Relaxed crystal structures

DyFe6GaGe5 (P-6m2), relaxed in r2SCAN:
{"group": "P-6m2", "cell": {"a": 5.107, "c": 8.211}, "sites": [["Dy", "1a", 0, 0, 0], ["Fe", "6n", 0.4996, 0.5004, 0.2516], ["Ga", "1c", "1/3", "2/3", 0], ["Ge", "1d", "1/3", "2/3", 0.5], ["Ge", "1e", "2/3", "1/3", 0], ["Ge", "1f", "2/3", "1/3", 0.5], ["Ge", "2g", 0, 0, 0.3467]]}
